Relaxed surfaces of Zr6ON2 (Pnnm)

Miller indices refer to the conventional cell with roughly a = 5.2 Å, b = 5.7 Å, c = 9.9 Å. A slab's termination, or an adsorbate's site, needn't be the most stable one. Unless it was free, the lattice is the bulk crystal's, which may come from another functional.

A (001) slab (8 N, 4 O and 24 Zr atoms), relaxed in r2SCAN with the first 18 atoms held:
36
Lattice="5.1978 0 0 0 5.6616 0 0 0 33.0847" pbc="T T F"
Zr 3.844 0.937 12.426
O 2.599 2.831 12.426
Zr 1.353 4.724 12.426
N 2.599 0 14.044
Zr 1.292 1.898 14.1
Zr 3.906 3.764 14.1
Zr 3.89 0.933 15.677
N 0 2.831 15.733
Zr 1.307 4.728 15.677
O 0 0 17.351
Zr 1.245 1.894 17.351
Zr 3.952 3.768 17.351
Zr 3.89 0.933 19.026
N 0 2.831 18.97
Zr 1.307 4.728 19.026
Zr 1.292 1.898 20.603
Zr 3.906 3.764 20.603
N 2.599 0 20.659
Zr 1.137 1.762 7.599
Zr 4.06 3.899 7.599
O 0 0 7.689
N 0 2.831 9.089
Zr 3.83 0.958 9.164
Zr 1.368 4.703 9.164
N 2.599 0 10.822
Zr 1.257 1.882 10.765
Zr 3.941 3.779 10.765
Zr 3.856 0.937 22.267
O 2.599 2.831 22.26
Zr 1.342 4.725 22.267
Zr 1.341 1.857 23.928
Zr 3.857 3.804 23.928
N 2.599 0 23.996
Zr 3.999 1.111 25.439
N 0 2.831 25.368
Zr 1.199 4.55 25.439

A (001) slab (16 N, 8 O and 48 Zr atoms), relaxed in r2SCAN:
72
Lattice="7.6857 0 0 0.6553 7.6577 0 0 0 34.7028" pbc="T T F"
O 0 0 7.593
Zr 2.107 0.289 7.667
Zr 6.234 7.368 7.667
N 2.101 1.796 9.073
N 6.24 5.861 9.073
Zr 4.282 2.096 9.226
Zr 4.059 5.562 9.226
Zr 7.501 1.571 9.269
Zr 0.84 6.086 9.269
Zr 1.91 3.441 10.696
Zr 6.431 4.216 10.696
Zr 2.265 0.29 10.825
N 5.946 1.971 10.792
N 2.395 5.687 10.792
Zr 6.076 7.367 10.825
Zr 7.476 1.637 12.443
Zr 4.388 2.221 12.412
O 0.328 3.829 12.377
Zr 3.953 5.437 12.412
Zr 0.865 6.021 12.443
O 3.843 0 12.483
N 5.925 1.928 14.041
N 2.416 5.73 14.041
Zr 2.26 0.32 14.11
Zr 1.902 3.49 14.095
Zr 6.439 4.168 14.095
Zr 6.081 7.337 14.11
Zr 7.488 1.605 15.681
N 2.083 1.915 15.738
Zr 4.366 2.242 15.675
Zr 3.975 5.416 15.675
N 6.258 5.742 15.738
Zr 0.853 6.052 15.681
Zr 2.242 0.359 17.349
Zr 6.099 7.299 17.349
O 0 0 17.351
Zr 1.929 3.47 17.354
O 4.171 3.829 17.352
Zr 6.412 4.188 17.354
Zr 7.49 1.587 19.028
N 2.087 1.913 18.965
Zr 4.368 2.223 19.022
Zr 3.973 5.434 19.022
N 6.254 5.744 18.965
Zr 0.851 6.071 19.028
Zr 2.269 0.339 20.608
Zr 1.91 3.508 20.592
Zr 6.431 4.149 20.592
Zr 6.073 7.318 20.608
N 5.931 1.901 20.662
N 2.41 5.756 20.662
O 0.328 3.829 22.22
O 3.843 0 22.326
Zr 7.468 1.608 22.291
Zr 4.381 2.192 22.26
Zr 3.96 5.466 22.26
Zr 0.873 6.05 22.291
N 5.91 1.858 23.911
Zr 1.905 3.538 23.878
Zr 6.436 4.119 23.878
N 2.431 5.8 23.911
Zr 2.26 0.387 24.007
Zr 6.081 7.27 24.007
Zr 4.355 2.258 25.434
Zr 3.986 5.4 25.434
Zr 7.574 1.733 25.477
Zr 0.767 5.925 25.477
N 2.07 2.032 25.629
N 6.271 5.625 25.629
Zr 2.063 3.54 27.036
Zr 6.278 4.118 27.036
O 4.171 3.829 27.109

A (120) slab (20 N, 10 O and 60 Zr atoms), relaxed in r2SCAN with the first 36 atoms held:
90
Lattice="9.8514 0 0 0 11.8372 0 0 0 26.4144" pbc="T T F"
Zr 1.674 3.451 11.035
Zr 8.177 3.451 11.035
Zr 0 9.317 11.002
Zr 3.251 9.356 11.027
Zr 6.6 9.356 11.027
Zr 4.926 3.494 11.053
O 0 1.857 11.229
N 1.618 7.775 11.229
N 8.233 7.775 11.229
Zr 4.926 0.22 11.405
Zr 1.674 0.262 11.423
Zr 8.177 0.262 11.423
Zr 3.251 6.195 11.431
Zr 6.6 6.195 11.431
Zr 0 6.234 11.456
N 3.308 4.139 12.472
N 6.544 4.139 12.472
O 4.926 10.058 12.472
Zr 0 2.045 13.488
Zr 3.251 2.084 13.513
Zr 6.6 2.084 13.513
Zr 1.674 8.016 13.521
Zr 8.177 8.016 13.521
Zr 4.926 8.058 13.539
N 1.618 0.503 13.715
N 8.233 0.503 13.715
O 0 6.422 13.715
Zr 1.674 4.827 13.909
Zr 4.926 4.785 13.891
Zr 8.177 4.827 13.909
Zr 0 10.798 13.942
Zr 3.251 10.76 13.917
Zr 6.6 10.76 13.917
O 4.926 2.785 14.958
N 3.308 8.704 14.958
N 6.544 8.704 14.958
O 4.926 0.936 7.806
N 3.171 6.668 8.007
N 6.681 6.668 8.007
N 1.596 3.263 8.629
N 8.255 3.263 8.629
Zr 0 4.696 8.63
Zr 3.251 4.728 8.585
Zr 6.601 4.728 8.585
O 0 9.21 8.628
Zr 4.926 10.85 8.588
Zr 1.634 10.719 8.717
Zr 8.218 10.719 8.717
Zr 4.926 7.509 8.79
Zr 3.269 1.632 8.916
Zr 6.582 1.632 8.916
Zr 1.621 7.619 8.949
Zr 8.231 7.619 8.949
Zr 0 1.665 8.999
O 4.926 5.519 9.955
N 3.335 11.433 9.951
N 6.516 11.433 9.951
Zr 1.679 0.747 16.011
Zr 8.172 0.747 16.011
Zr 4.926 0.769 16.025
Zr 0 6.621 15.99
Zr 3.259 6.649 16.016
Zr 6.593 6.649 16.016
N 1.616 5.08 16.185
N 8.236 5.08 16.185
O 0 11.004 16.216
Zr 0 3.497 16.405
Zr 3.239 3.49 16.403
Zr 6.613 3.49 16.403
Zr 4.926 9.346 16.399
Zr 1.699 9.39 16.375
Zr 8.153 9.39 16.375
N 3.322 1.441 17.462
N 6.53 1.441 17.462
O 4.926 7.33 17.462
Zr 4.926 5.248 18.384
Zr 1.621 5.283 18.406
Zr 8.231 5.283 18.406
Zr 0 11.155 18.416
Zr 3.186 11.209 18.426
Zr 6.665 11.209 18.426
Zr 1.657 2.154 18.74
Zr 8.195 2.154 18.74
Zr 4.926 2.032 18.813
O 0 3.696 18.797
Zr 0 8.097 18.796
Zr 3.232 8.08 18.769
Zr 6.619 8.08 18.769
N 1.592 9.56 18.767
N 8.259 9.56 18.767

A (112) slab (16 N, 8 O and 48 Zr atoms), relaxed in r2SCAN:
72
Lattice="7.6857 0 0 -0.6553 12.4776 0 0 0 26.6482" pbc="T T F"
Zr 5.804 4.312 7.7
Zr 0.683 6.389 7.771
N 2.42 1.638 8.206
Zr 0.225 1.944 8.173
Zr 2.683 3.88 8.2
N 1.958 7.91 8.429
Zr 4.661 1.539 8.6
O 3.748 11.584 8.694
Zr 1.589 12.002 8.658
O 4.238 5.387 8.801
Zr 3.562 9.354 9.007
Zr 5.964 11.419 9.114
N 6.271 2.988 9.326
N 5.779 9.218 9.252
Zr 5.779 6.938 9.539
Zr 0.42 9.001 9.516
Zr 0.156 4.432 10.106
Zr 2.691 6.544 10.078
Zr 2.256 2.006 10.587
Zr 4.746 4.057 10.604
Zr 6.779 1.547 11.015
Zr 3.611 12.02 11.077
N 5.896 11.738 11.237
N 6.273 5.543 11.305
Zr 5.709 9.494 11.551
Zr 0.508 11.617 11.558
O 0.669 3.086 11.834
O 0.294 9.313 11.777
Zr 0.161 7.027 11.997
Zr 2.566 9.104 12.092
N 2.724 0.638 12.336
N 2.424 6.879 12.343
Zr 2.252 4.621 12.612
Zr 4.728 6.639 12.573
Zr 4.291 2.078 13.092
Zr 6.792 4.217 13.141
Zr 5.72 12.067 13.507
Zr 1.191 1.729 13.557
Zr 2.573 11.664 14.037
Zr 0.098 9.646 14.075
N 2.757 3.169 14.312
N 2.402 9.405 14.305
Zr 2.26 7.181 14.557
Zr 4.665 9.257 14.651
O 4.812 0.721 14.814
O 4.531 6.971 14.872
Zr 4.317 4.667 15.09
Zr 6.803 6.791 15.097
N 6.239 10.741 15.343
N 6.616 4.546 15.411
Zr 6.387 2.26 15.633
Zr 1.214 4.264 15.571
Zr 0.08 12.227 16.044
Zr 3.225 1.801 16.061
Zr 4.67 11.852 16.542
Zr 2.135 9.741 16.57
Zr 4.405 7.284 17.133
Zr 6.732 9.346 17.109
N 6.896 0.819 17.322
N 6.733 7.067 17.397
Zr 6.547 4.865 17.534
Zr 1.264 6.93 17.641
O 0.588 10.897 17.848
Zr 0.82 2.268 18.048
Zr 3.237 4.283 17.99
O 1.078 4.7 17.954
N 2.868 8.375 18.219
N 3.061 2.168 18.442
Zr 2.143 12.405 18.448
Zr 5.256 1.863 18.475
Zr 4.142 9.896 18.877
Zr 6.707 11.972 18.949

A (011) slab (12 N, 6 O and 36 Zr atoms), relaxed in r2SCAN with the first 18 atoms held:
54
Lattice="5.1978 0 0 0 11.3624 0 0 0 28.1095" pbc="T T F"
Zr 1.353 0.904 12.409
N 2.599 2.774 12.415
Zr 3.89 4.655 12.41
Zr 1.245 6.586 12.409
N 0 8.456 12.415
Zr 3.906 10.336 12.41
Zr 3.844 1.838 14.034
Zr 1.292 3.769 14.032
N 0 5.65 14.028
Zr 3.952 7.519 14.034
Zr 1.307 9.45 14.032
N 2.599 11.331 14.028
Zr 1.292 0.865 15.701
O 2.599 2.782 15.676
Zr 3.906 4.698 15.65
Zr 1.307 6.546 15.701
O 0 8.463 15.676
Zr 3.89 10.38 15.65
Zr 3.822 1.699 7.598
Zr 1.087 3.934 7.551
Zr 3.975 7.38 7.598
Zr 1.512 9.616 7.551
N 5.132 5.637 7.72
N 2.665 11.318 7.72
N 5.151 2.888 9.015
N 2.646 8.569 9.015
Zr 1.305 1.037 9.113
Zr 1.294 6.718 9.113
Zr 3.793 4.692 9.162
Zr 4.004 10.373 9.162
Zr 3.928 1.882 10.753
Zr 1.269 3.734 10.817
O 5.157 5.647 10.775
Zr 3.869 7.563 10.753
Zr 1.33 9.416 10.817
O 2.639 11.328 10.775
Zr 3.887 1.783 17.333
Zr 1.405 3.754 17.32
N 2.653 5.596 17.323
Zr 3.91 7.464 17.333
Zr 1.194 9.435 17.32
N 5.144 11.277 17.323
Zr 3.995 4.667 18.923
Zr 3.801 10.348 18.923
Zr 1.254 0.964 18.966
N 2.643 2.829 19.027
Zr 1.345 6.645 18.966
N 5.154 8.51 19.027
Zr 3.928 1.697 20.439
O 2.658 5.603 20.429
Zr 3.869 7.379 20.439
O 5.138 11.284 20.429
Zr 1.475 3.875 20.509
Zr 1.124 9.556 20.509

A (113) slab (20 N, 10 O and 60 Zr atoms), relaxed in r2SCAN with the first 36 atoms held:
90
Lattice="7.6857 0 0 2.8598 15.1325 0 0 0 26.4756" pbc="T T F"
N 6.256 1 11.498
O 4.171 3.507 11.48
N 2.085 6.014 11.462
Zr 7.788 2.269 12.541
Zr 5.742 4.849 12.535
Zr 3.646 7.32 12.493
Zr 9.291 9.896 12.489
Zr 7.161 12.406 12.542
Zr 5.087 14.895 12.485
N 5.928 7.113 12.744
O 3.843 9.62 12.726
N 9.443 12.127 12.708
Zr 4.723 1.839 12.911
Zr 8.21 6.834 12.91
Zr 9.629 14.391 12.917
Zr 2.599 4.345 12.967
Zr 6.08 9.344 12.962
Zr 4.04 11.92 12.959
O 0.655 0.601 13.972
N 6.256 3.107 13.954
N 5.6 13.227 13.99
Zr 2.227 1.943 15.027
Zr 7.817 4.414 14.985
Zr 5.776 6.989 14.982
Zr 3.646 9.5 15.035
Zr 9.257 11.989 14.978
Zr 7.133 14.495 15.034
N 2.413 4.207 15.237
O 8.013 6.714 15.219
N 5.928 9.22 15.201
Zr 4.695 3.927 15.403
Zr 6.114 11.485 15.41
Zr 4.068 14.065 15.403
Zr 6.77 1.439 15.459
Zr 2.565 6.438 15.455
Zr 8.21 9.014 15.452
N 5.914 2.744 7.64
Zr 1.564 5.52 7.635
Zr 5.083 10.663 7.646
Zr 3.041 13.16 7.649
O 0.284 0.252 7.655
Zr 5.78 0.576 7.662
Zr 3.714 3.049 7.662
Zr 7.097 8.118 7.68
N 5.2 12.934 7.712
Zr 2.513 0.012 8.047
Zr 8.167 2.596 8.024
Zr 6.172 4.967 8.015
Zr 4.012 7.61 8.038
Zr 1.963 10.131 8.032
Zr 7.42 12.703 7.988
N 2.082 3.9 8.992
O 7.693 6.401 8.982
N 5.598 8.903 8.982
Zr 5.761 2.686 10.035
Zr 3.626 5.184 10.027
Zr 1.578 7.749 10.033
Zr 7.156 10.228 10.008
Zr 0.132 0.176 10.082
Zr 5.085 12.778 10.065
N 9.44 10.046 10.246
O 7.353 12.531 10.231
N 5.273 15.035 10.21
Zr 2.608 2.175 10.41
Zr 8.228 4.717 10.444
Zr 4.029 9.733 10.397
Zr 6.135 7.243 10.466
Zr 9.594 12.265 10.456
Zr 7.567 14.836 10.457
N 2.754 0.219 16.452
O 7.718 12.848 16.496
N 2.084 10.373 16.556
Zr 4.333 1.519 17.433
Zr 2.283 4.043 17.413
Zr 7.934 6.495 17.5
Zr 5.678 9.216 17.516
Zr 9.249 14.216 17.547
Zr 3.595 11.632 17.658
Zr 1.139 1.071 17.784
N 6.604 1.349 17.827
Zr 6.729 3.483 17.81
N 2.445 6.327 17.839
Zr 2.575 8.592 17.824
Zr 8.244 11.219 17.844
Zr 6.077 13.745 17.804
O 4.509 3.766 17.86
Zr 4.597 5.946 17.876
N 6.092 7.276 17.946
N 9.651 12.459 18.644
O 4.049 9.785 18.68

A (010) slab (8 N, 4 O and 24 Zr atoms), relaxed in r2SCAN:
36
Lattice="5.1978 0 0 0 9.8514 0 0 0 25.3667" pbc="T T F"
Zr 1.282 0 7.694
Zr 1.229 3.229 7.751
Zr 1.229 6.623 7.751
N 0.082 1.553 8.402
O 2.473 4.926 8.398
N 0.082 8.298 8.402
Zr 3.861 3.246 9.296
Zr 3.861 6.606 9.296
Zr 3.973 0 9.401
Zr 1.329 1.697 10.381
Zr 1.289 4.926 10.353
Zr 1.329 8.155 10.381
O 0.016 0 11.265
N 2.615 3.308 11.258
N 2.615 6.543 11.258
Zr 3.931 1.681 12.177
Zr 3.856 4.926 12.165
Zr 3.931 8.171 12.177
Zr 1.257 0 13.202
Zr 1.332 3.245 13.189
Zr 1.332 6.606 13.189
N 0.016 1.617 14.108
O 2.615 4.926 14.102
N 0.016 8.234 14.108
Zr 3.888 0 15.014
Zr 3.928 3.229 14.985
Zr 3.928 6.622 14.985
Zr 1.374 4.926 15.966
Zr 1.262 1.68 16.071
Zr 1.262 8.171 16.071
O 5.072 0 16.969
N 2.681 3.372 16.964
N 2.681 6.479 16.964
Zr 3.828 1.697 17.616
Zr 3.828 8.154 17.616
Zr 3.881 4.926 17.672

A (102) slab (12 N, 6 O and 36 Zr atoms), relaxed in r2SCAN:
54
Lattice="5.6616 0 0 0 14.3219 0 0 0 25.8003" pbc="T T F"
Zr 0.826 0.764 7.713
N 5.473 2.553 7.96
Zr 4.972 4.672 8.243
Zr 1.699 11.821 8.264
O 0.258 6.59 8.473
Zr 3.728 1.688 8.871
Zr 0.947 8.789 8.88
N 5.645 10.877 9.02
Zr 2.036 5.877 9.43
Zr 4.721 12.95 9.397
N 2.821 7.908 9.591
Zr 3.707 9.945 9.806
Zr 0.974 2.863 9.925
O 2.788 12.043 10.201
Zr 4.765 7.04 10.439
Zr 1.866 14.157 10.541
N 2.818 1.914 10.896
Zr 3.791 3.926 11.15
Zr 0.94 11.102 11.142
N 5.615 13.135 11.378
Zr 4.72 0.905 11.673
Zr 1.887 8.078 11.723
O 0.012 2.991 12.013
Zr 3.732 12.241 12.329
Zr 0.956 5.1 12.354
N 0.004 7.163 12.604
Zr 1.899 2.081 12.9
Zr 4.73 9.201 12.9
N 2.835 4.119 13.196
Zr 3.787 6.182 13.447
Zr 0.901 13.363 13.471
O 2.843 8.291 13.787
Zr 4.718 3.204 14.078
Zr 1.89 10.377 14.127
N 2.785 12.468 14.423
Zr 3.771 0.18 14.658
Zr 0.96 7.356 14.651
N 5.648 9.367 14.904
Zr 4.696 11.447 15.26
Zr 1.934 4.242 15.361
O 5.618 13.561 15.599
Zr 3.805 8.419 15.875
Zr 0.876 1.337 15.994
N 5.652 3.374 16.209
Zr 4.866 5.405 16.37
Zr 1.89 12.653 16.403
N 2.815 0.405 16.78
Zr 3.778 2.493 16.92
Zr 0.897 9.594 16.929
O 3.089 4.692 17.327
Zr 4.53 13.783 17.536
Zr 2.141 6.61 17.557
N 2.642 8.728 17.84
Zr 3.657 10.518 18.087

A (103) slab (16 N, 8 O and 48 Zr atoms), relaxed in r2SCAN:
72
Lattice="5.6616 0 0 0 18.4445 0 0 0 26.1047" pbc="T T F"
O 0.305 0.108 7.679
Zr 1.748 5.026 8.327
Zr 1.093 14.202 8.329
Zr 1.89 17.478 8.29
Zr 0.988 1.993 8.358
Zr 0.878 8.144 8.44
Zr 1.743 11.21 8.384
N 2.833 0.864 8.84
N 0.011 3.957 8.901
N 5.61 10.064 8.87
N 2.811 13.122 8.921
Zr 3.734 2.851 9.497
Zr 4.726 12.038 9.526
Zr 4.772 18.285 9.494
Zr 3.73 9.055 9.616
Zr 4.765 5.883 9.657
Zr 3.718 15.045 9.666
O 2.818 4.821 10.261
O 0.001 14.016 10.263
Zr 1.888 0.65 10.982
Zr 0.964 3.724 11.03
Zr 1.911 6.821 11.031
Zr 0.957 9.877 11.015
Zr 1.852 12.92 11.038
Zr 0.908 16.048 10.952
N 5.646 5.682 11.636
N 2.822 14.894 11.636
N 5.653 18.028 11.647
N 2.823 8.809 11.724
Zr 4.733 1.505 12.345
Zr 4.726 7.683 12.293
Zr 3.768 16.89 12.273
Zr 3.752 4.615 12.383
Zr 3.767 10.727 12.404
Zr 4.73 13.838 12.393
O 2.835 0.436 13.03
O 0.004 9.653 13.075
Zr 0.921 5.475 13.721
Zr 1.899 14.697 13.712
Zr 0.936 17.807 13.7
Zr 1.895 2.407 13.812
Zr 1.902 8.585 13.76
Zr 0.938 11.645 13.831
N 5.653 1.281 14.381
N 2.815 4.408 14.469
N 2.822 10.507 14.458
N 5.653 13.641 14.469
Zr 3.788 0.213 15.09
Zr 4.742 3.269 15.073
Zr 3.795 6.366 15.074
Zr 4.719 9.439 15.123
Zr 4.683 15.614 15.067
Zr 3.739 12.486 15.152
O 5.649 5.269 15.844
O 2.832 14.518 15.842
Zr 1.934 4.207 16.447
Zr 0.887 13.489 16.438
Zr 0.9 1.035 16.488
Zr 0.903 7.239 16.608
Zr 1.941 10.25 16.61
Zr 1.895 16.497 16.579
N 2.78 0.026 17.234
N 2.841 6.133 17.204
N 5.642 15.412 17.184
N 0.002 9.226 17.265
Zr 3.709 1.946 17.665
Zr 3.819 8.097 17.746
Zr 4.573 17.324 17.721
Zr 4.579 5.064 17.778
Zr 4.721 11.056 17.815
Zr 3.923 14.333 17.776
O 3.135 9.982 18.426

A (110) slab (12 N, 6 O and 36 Zr atoms), relaxed in r2SCAN with the first 23 atoms held:
54
Lattice="7.6857 0 0 0 9.8514 0 0 0 26.1547" pbc="T T F"
Zr 2.227 1.674 10.997
Zr 2.261 4.926 10.966
Zr 2.227 8.177 10.997
O 0.655 0 11.329
O 4.498 4.926 11.329
Zr 6.77 1.674 11.661
Zr 6.735 4.926 11.692
Zr 6.77 8.177 11.661
Zr 4.301 3.251 12.923
Zr 4.301 6.6 12.923
Zr 4.273 0 12.96
N 2.741 1.618 13.243
N 6.583 3.308 13.243
N 6.583 6.544 13.243
N 2.741 8.233 13.243
Zr 1.208 0 13.527
Zr 1.18 3.251 13.564
Zr 1.18 6.6 13.564
Zr 6.397 1.674 14.826
Zr 6.432 4.926 14.794
Zr 6.397 8.177 14.826
O 4.826 0 15.158
O 0.983 4.926 15.158
O 3.766 0 7.651
O 0.499 4.926 7.771
Zr 2.548 4.926 7.932
Zr 2.665 1.661 7.978
Zr 2.665 8.191 7.978
Zr 0.114 3.269 9.059
Zr 0.114 6.582 9.059
Zr 0.089 0 9.206
N 6.243 1.642 9.381
N 2.343 3.365 9.422
N 2.343 6.487 9.422
N 6.243 8.209 9.381
Zr 4.738 0 9.641
Zr 4.698 3.192 9.744
Zr 4.698 6.659 9.744
Zr 3.222 1.674 15.491
Zr 3.197 4.926 15.499
Zr 3.222 8.177 15.491
Zr 0.749 0 16.84
Zr 0.771 3.195 16.753
Zr 0.771 6.656 16.753
N 3.067 3.326 17.046
N 3.067 6.526 17.046
N 6.928 1.624 17.128
N 6.928 8.228 17.128
Zr 5.361 0 17.293
Zr 5.314 3.17 17.343
Zr 5.314 6.681 17.343
Zr 2.925 1.652 18.51
Zr 2.931 4.926 18.461
Zr 2.925 8.199 18.51

A (111) slab (12 N, 6 O and 36 Zr atoms), relaxed in r2SCAN with the first 20 atoms held:
54
Lattice="7.6857 0 0 3.5152 10.5693 0 0 0 25.6956" pbc="T T F"
Zr 6.77 4.727 11.069
Zr 4.695 10.016 11.058
O 8.341 6.408 11.366
Zr 4.301 2.8 11.674
Zr 9.913 8.089 11.663
N 6.583 2.632 11.952
Zr 1.18 2.568 12.271
Zr 6.77 7.849 12.282
N 2.741 4.206 12.564
Zr 6.432 0.562 12.812
Zr 4.273 5.817 12.886
O 0.983 0.43 13.15
Zr 8.894 5.612 13.415
Zr 3.22 0.298 13.489
N 2.741 7.223 13.737
Zr 6.397 3.581 14.019
Zr 4.301 8.861 14.03
N 6.583 8.798 14.349
Zr 3.254 3.34 14.638
Zr 8.865 8.629 14.627
Zr 2.731 6.053 7.717
O 4.008 7.833 7.88
Zr 7.9 4.251 8.204
N 2.417 3.942 8.342
Zr 5.685 9.251 8.266
Zr 4.69 3.991 8.81
Zr 10.336 9.175 8.846
N 6.256 5.531 8.982
Zr 2.296 1.965 9.285
Zr 7.83 7.117 9.334
O 4.465 1.862 9.633
Zr 4.717 6.959 9.891
Zr 6.709 1.738 9.956
N 6.279 8.575 10.177
Zr 7.796 10.259 10.402
Zr 2.244 4.957 10.49
N 10.086 10.224 10.737
O 4.83 4.972 14.924
Zr 6.382 6.72 15.235
Zr 0.782 1.415 15.303
N 3.081 1.218 15.553
Zr 5.339 1.205 15.886
Zr 3.234 6.413 15.851
N 6.912 2.82 16.12
Zr 8.437 4.383 16.366
Zr 6.512 9.684 16.365
O 8.757 9.621 16.751
Zr 5.441 4.234 16.872
Zr 3.234 9.441 16.957
N 7.011 5.789 17.328
Zr 2.872 2.253 17.408
Zr 8.517 7.401 17.439
N 3.175 7.576 17.765
Zr 5.229 7.101 18.062

A (213) slab (24 N, 12 O and 72 Zr atoms), relaxed in r2SCAN:
108
Lattice="12.4591 0 0 -2.9769 12.135 0 0 0 25.3018" pbc="T T F"
Zr 6.035 5.017 7.62
Zr 11.153 0.973 7.66
Zr 8.567 3.164 7.676
Zr 1.135 9.238 7.691
Zr -1.585 11.263 7.72
N 8.367 5.428 7.76
Zr 3.598 7.319 7.784
O 5.861 7.538 7.77
N 3.345 9.546 7.818
O 7.345 1.459 8.026
N 6.91 11.467 8.015
N 4.754 3.412 8.071
Zr 5.55 9.769 8.141
Zr 0.649 3.596 8.246
Zr 10.554 5.552 8.247
Zr 7.979 7.49 8.183
Zr 3.423 1.685 8.268
Zr 3.02 11.719 8.291
Zr 0.985 6.544 9.444
Zr 8.302 10.58 9.412
Zr 8.645 0.459 9.5
Zr 6.138 2.515 9.515
Zr 3.528 4.592 9.452
Zr -1.548 8.605 9.509
N 4.713 0.793 9.747
O 2.179 2.739 9.719
N -0.418 4.736 9.722
N 3.274 6.862 9.802
O 0.691 8.843 9.821
N -1.898 10.805 9.782
Zr 0.389 11.118 10.033
Zr 0.738 0.944 10.078
Zr 10.633 2.981 10.095
Zr 8.065 4.973 10.095
Zr 5.55 6.986 10.111
Zr 2.934 9.081 10.144
Zr 0.955 3.894 11.324
Zr 10.88 5.94 11.312
Zr 8.302 7.89 11.349
Zr 3.544 1.883 11.425
Zr 5.75 9.991 11.405
Zr 3.137 12.037 11.379
N -1.886 8.196 11.649
N 8.403 0.062 11.734
N -0.398 2.127 11.667
O 9.48 4.115 11.684
N 6.916 6.118 11.697
O 7.999 10.184 11.668
Zr 10.671 0.335 11.958
Zr 2.947 6.44 11.983
Zr 0.39 8.4 12.031
Zr -2.207 10.423 11.953
Zr 8.095 2.295 12.072
Zr 5.521 4.398 12.055
Zr 8.298 5.256 13.246
Zr 5.724 7.359 13.23
Zr 0.97 1.254 13.271
Zr 10.873 3.214 13.319
Zr 3.148 9.319 13.344
Zr 0.59 11.366 13.349
N 6.903 3.536 13.605
O 4.339 5.539 13.618
N 1.758 7.527 13.635
N 5.416 9.592 13.568
O 2.843 11.605 13.634
N 3.245 1.458 13.653
Zr 10.275 7.771 13.877
Zr 7.706 9.752 13.923
Zr 5.092 11.798 13.896
Zr 5.517 1.764 13.953
Zr 2.939 3.714 13.99
Zr 0.405 5.76 13.977
Zr 10.885 0.574 15.158
Zr 8.269 2.668 15.19
Zr 5.754 4.681 15.207
Zr 3.186 6.673 15.207
Zr 0.622 8.71 15.224
Zr -2.006 10.671 15.269
O 0.669 0.811 15.481
N 10.545 2.792 15.5
N 0.281 10.984 15.519
N 1.778 4.918 15.579
O -0.819 6.915 15.583
N 9.106 8.861 15.555
Zr 2.908 1.049 15.793
Zr 10.291 5.062 15.85
Zr 7.681 7.139 15.786
Zr 5.174 9.195 15.802
Zr 0.375 3.11 15.858
Zr 2.54 11.209 15.89
Zr 10.396 7.969 17.033
Zr 7.822 10.07 17.011
Zr 5.84 2.164 17.119
Zr 3.265 4.102 17.055
Zr 0.711 6.058 17.055
N 9.065 6.242 17.231
Zr 5.292 12.02 17.161
O 6.474 8.195 17.276
N 3.932 10.322 17.286
N 10.474 0.108 17.484
O 7.958 2.116 17.532
Zr 10.221 2.335 17.518
N 5.452 4.226 17.541
Zr 0.225 0.416 17.61
Zr 5.252 6.49 17.626
Zr 2.666 8.681 17.642
Zr -0.032 10.526 17.582
Zr 7.784 4.637 17.682

A (012) slab (24 N, 12 O and 72 Zr atoms), relaxed in r2SCAN:
108
Lattice="5.1978 0 0 0 30.0176 0 0 0 26.1484" pbc="T T F"
Zr 3.808 4.834 7.751
Zr 3.864 19.837 7.772
O 0.157 29.979 7.764
Zr 1.349 13.322 8.2
Zr 1.241 28.328 8.203
N 5.183 3.393 8.273
Zr 3.8 8.067 8.298
N 0.006 18.366 8.302
Zr 3.851 23.066 8.34
Zr 1.056 1.583 8.676
N 2.615 6.431 8.661
Zr 1.13 16.598 8.741
N 2.665 21.436 8.694
Zr 3.821 11.442 8.824
Zr 3.873 26.452 8.886
O 2.718 9.58 9.308
Zr 3.835 29.678 9.295
Zr 1.255 4.732 9.403
Zr 1.286 19.743 9.407
O 2.768 24.576 9.351
Zr 3.933 14.63 9.464
N 2.575 12.851 9.922
N 2.592 27.812 9.936
Zr 3.828 2.886 10.035
Zr 1.267 7.816 9.974
Zr 1.315 22.813 10.03
Zr 3.855 17.875 10.06
N 5.181 1.115 10.499
Zr 1.291 11.051 10.479
Zr 3.854 6.096 10.637
N 0.022 16.157 10.556
Zr 1.33 26.019 10.55
Zr 3.896 21.077 10.667
Zr 1.345 14.385 11.122
O 5.166 4.279 11.241
Zr 3.9 9.256 11.212
Zr 1.301 29.34 11.151
O 0.004 19.271 11.273
Zr 3.934 24.245 11.259
N 0.001 7.475 11.835
Zr 3.818 12.48 11.817
Zr 3.857 27.502 11.837
Zr 1.296 2.45 11.866
Zr 1.33 17.48 11.904
N 0.039 22.467 11.873
Zr 3.927 0.704 12.449
Zr 1.244 5.702 12.449
N 2.562 10.737 12.388
N 2.596 25.748 12.424
Zr 3.969 15.702 12.488
Zr 1.285 20.694 12.481
Zr 1.313 8.936 12.985
Zr 1.35 23.931 13.029
Zr 3.848 3.891 13.119
O 2.599 13.911 13.074
O 2.599 28.92 13.074
Zr 3.885 18.887 13.163
N 2.602 2.075 13.725
Zr 3.913 7.128 13.667
Zr 1.229 12.12 13.66
Zr 3.954 22.121 13.699
Zr 1.271 27.118 13.7
N 2.636 17.085 13.761
Zr 3.868 10.342 14.245
Zr 1.341 0.32 14.312
N 5.159 5.356 14.275
Zr 1.38 15.342 14.331
N 5.197 20.348 14.313
Zr 3.902 25.372 14.282
Zr 1.264 3.578 14.889
O 5.194 8.552 14.875
Zr 1.298 18.567 14.937
O 0.032 23.544 14.907
Zr 3.853 13.438 15.027
Zr 3.897 28.5 14.997
Zr 1.302 6.745 15.481
Zr 1.344 21.726 15.512
Zr 3.867 1.804 15.598
N 5.176 11.666 15.593
N 0.017 26.708 15.65
Zr 3.906 16.771 15.67
Zr 3.883 5.01 16.119
Zr 1.343 9.947 16.088
Zr 1.37 24.937 16.113
N 2.605 0.011 16.212
N 2.622 14.972 16.226
Zr 3.931 20.007 16.174
Zr 3.911 8.08 16.742
Zr 1.265 13.193 16.684
Zr 3.942 23.091 16.745
O 2.429 3.246 16.798
O 2.48 18.243 16.84
Zr 1.363 28.163 16.853
Zr 1.325 1.37 17.263
Zr 1.377 16.381 17.324
Zr 4.068 11.225 17.407
N 2.533 6.387 17.455
N 2.583 21.391 17.487
Zr 4.141 26.24 17.472
Zr 1.346 4.757 17.808
N 5.192 9.457 17.846
Zr 3.849 14.501 17.948
Zr 1.398 19.756 17.85
N 0.015 24.43 17.875
Zr 3.957 29.512 17.945
Zr 1.333 7.986 18.377
Zr 1.389 22.989 18.397
O 5.04 27.862 18.385
